Relaxed structures from a DFT study of gaseous Mg(thd)2; name: bis(2,2,6,6-tetramethyl-3,5-heptanedionato)magnesium

They can include metastable forms and fragments. An ion may have rearranged or come apart. Learned potentials proposed many of the starting structures.

The neutral form of Mg(thd)2 (22 C, 38 H, 1 Mg and 4 O atoms, singlet), relaxed in ωB97X-D3(BJ):
65
pbc="F F F"
Mg -0.018 -0.015 -0.005
C -1.679 0.395 5.193
C -1.778 0.946 3.765
C -1.333 2.42 3.756
C -3.236 0.842 3.28
C -0.899 0.195 2.749
O -0.974 0.634 1.556
C -0.088 -0.888 3.146
C 0.748 -1.626 2.281
C 1.601 -2.796 2.803
C 1.441 -3.053 4.306
C 1.181 -4.056 2.023
C 3.074 -2.464 2.497
O 0.868 -1.397 1.034
H -2.334 0.981 5.856
H -2.001 -0.656 5.249
H -0.654 0.467 5.589
H -0.288 2.518 4.091
H -1.414 2.846 2.746
H -1.968 3.008 4.438
H -3.34 1.248 2.264
H -3.898 1.409 3.955
H -3.575 -0.207 3.271
H -0.107 -1.174 4.19
H 0.404 -3.31 4.569
H 1.747 -2.182 4.905
H 2.08 -3.901 4.6
H 1.801 -4.913 2.332
H 0.126 -4.307 2.22
H 1.304 -3.904 0.941
H 3.22 -2.294 1.421
H 3.72 -3.299 2.812
H 3.395 -1.559 3.038
C -1.611 -2.206 -3.817
C -1.842 -0.684 -3.807
C -3.275 -0.381 -3.331
C -1.653 -0.133 -5.225
C -0.876 -0.078 -2.773
O -1.022 -0.521 -1.588
C 0.082 0.887 -3.147
C 1.002 1.49 -2.263
C 2.018 2.533 -2.761
C 1.911 2.832 -4.261
C 1.775 3.829 -1.965
C 3.425 1.99 -2.449
O 1.073 1.232 -1.018
H -1.76 -2.631 -2.814
H -0.587 -2.447 -4.146
H -2.316 -2.689 -4.512
H -3.462 0.705 -3.308
H -4.004 -0.838 -4.02
H -3.445 -0.783 -2.322
H -2.378 -0.612 -5.902
H -1.823 0.954 -5.268
H -0.644 -0.343 -5.614
H 0.113 1.187 -4.187
H 2.667 3.585 -4.538
H 2.097 1.935 -4.871
H 0.923 3.237 -4.528
H 2.514 4.593 -2.256
H 0.769 4.233 -2.167
H 1.864 3.647 -0.885
H 3.618 1.056 -3.001
H 3.535 1.786 -1.375
H 4.187 2.728 -2.747

The cation of Mg(thd)2 (22 C, 38 H, 1 Mg and 4 O atoms, charge +1, doublet), relaxed in ωB97X-D3(BJ):
65
pbc="F F F"
Mg 0.014 0.081 -0.11
C -2.693 -0.113 4.414
C -1.756 0.956 3.811
C -0.822 1.527 4.9
C -2.578 2.083 3.178
C -0.898 0.291 2.749
O -0.93 0.669 1.57
C -0.02 -0.822 3.153
C 0.887 -1.56 2.255
C 1.731 -2.678 2.84
C 0.78 -3.741 3.433
C 2.598 -3.299 1.74
C 2.626 -2.082 3.949
O 0.952 -1.27 1.053
H -3.342 0.368 5.161
H -3.341 -0.559 3.644
H -2.149 -0.92 4.927
H -0.245 0.747 5.422
H -0.119 2.264 4.481
H -1.434 2.039 5.657
H -1.931 2.851 2.731
H -3.196 2.56 3.952
H -3.245 1.701 2.391
H -0.041 -1.121 4.201
H 0.108 -4.152 2.663
H 0.17 -3.355 4.264
H 1.383 -4.572 3.83
H 3.206 -4.108 2.171
H 1.982 -3.723 0.934
H 3.276 -2.557 1.295
H 3.285 -1.294 3.553
H 3.264 -2.881 4.355
H 2.048 -1.668 4.79
C -1.52 -2.358 -3.739
C -1.838 -0.85 -3.778
C -3.283 -0.61 -3.298
C -1.69 -0.338 -5.216
C -0.899 -0.159 -2.782
O -1.015 -0.563 -1.566
C 0.01 0.835 -3.196
C 0.918 1.53 -2.371
C 1.863 2.594 -2.94
C 1.709 2.807 -4.451
C 1.565 3.917 -2.207
C 3.305 2.143 -2.634
O 1.029 1.334 -1.105
H -1.651 -2.764 -2.726
H -0.485 -2.553 -4.065
H -2.197 -2.897 -4.42
H -3.528 0.464 -3.303
H -3.987 -1.123 -3.971
H -3.431 -0.998 -2.28
H -2.396 -0.877 -5.866
H -1.921 0.736 -5.295
H -0.678 -0.51 -5.612
H 0.012 1.09 -4.248
H 2.417 3.582 -4.781
H 1.932 1.891 -5.019
H 0.697 3.148 -4.717
H 2.249 4.701 -2.565
H 0.533 4.252 -2.399
H 1.7 3.807 -1.121
H 3.537 1.191 -3.136
H 3.459 2.016 -1.553
H 4.015 2.901 -2.999

The anion of Mg(thd)2 (22 C, 38 H, 1 Mg and 4 O atoms, charge -1, doublet), relaxed in ωB97X-D3(BJ):
65
pbc="F F F"
Mg 0.001 -0.03 0.07
C -3.23 0.959 3.29
C -1.764 0.943 3.768
C -1.714 0.333 5.175
C -1.254 2.397 3.844
C -0.921 0.185 2.731
O -0.974 0.736 1.51
C -0.177 -0.969 3.05
C 0.637 -1.758 2.212
C 1.391 -2.998 2.714
C 1.177 -3.293 4.205
C 0.921 -4.22 1.899
C 2.899 -2.79 2.465
O 0.838 -1.515 0.909
H -3.863 1.577 3.955
H -3.284 1.363 2.268
H -3.641 -0.064 3.273
H -2.093 -0.702 5.179
H -0.686 0.319 5.572
H -2.338 0.926 5.866
H -0.221 2.423 4.23
H -1.89 3.012 4.508
H -1.251 2.844 2.839
H -0.237 -1.294 4.087
H 0.115 -3.475 4.432
H 1.521 -2.457 4.835
H 1.746 -4.194 4.497
H 1.504 -5.124 2.157
H -0.145 -4.426 2.094
H 1.035 -4.016 0.824
H 3.07 -2.544 1.406
H 3.478 -3.697 2.722
H 3.278 -1.952 3.074
C -1.698 -1.98 -3.881
C -1.836 -0.447 -3.835
C -3.247 -0.071 -3.346
C -1.617 0.125 -5.241
C -0.833 0.072 -2.78
O -1.005 -0.392 -1.62
C 0.181 0.993 -3.133
C 1.126 1.502 -2.214
C 2.211 2.507 -2.665
C 2.146 2.868 -4.155
C 2.029 3.784 -1.824
C 3.578 1.874 -2.353
O 1.171 1.199 -0.99
H -1.854 -2.41 -2.882
H -0.693 -2.274 -4.226
H -2.44 -2.409 -4.575
H -3.369 1.023 -3.301
H -4.009 -0.476 -4.034
H -3.426 -0.475 -2.339
H -2.37 -0.292 -5.93
H -1.72 1.222 -5.256
H -0.621 -0.132 -5.636
H 0.236 1.325 -4.163
H 2.949 3.585 -4.395
H 2.285 1.983 -4.795
H 1.186 3.338 -4.42
H 2.821 4.514 -2.062
H 1.053 4.254 -2.028
H 2.074 3.547 -0.751
H 3.731 0.955 -2.943
H 3.646 1.61 -1.288
H 4.391 2.579 -2.598
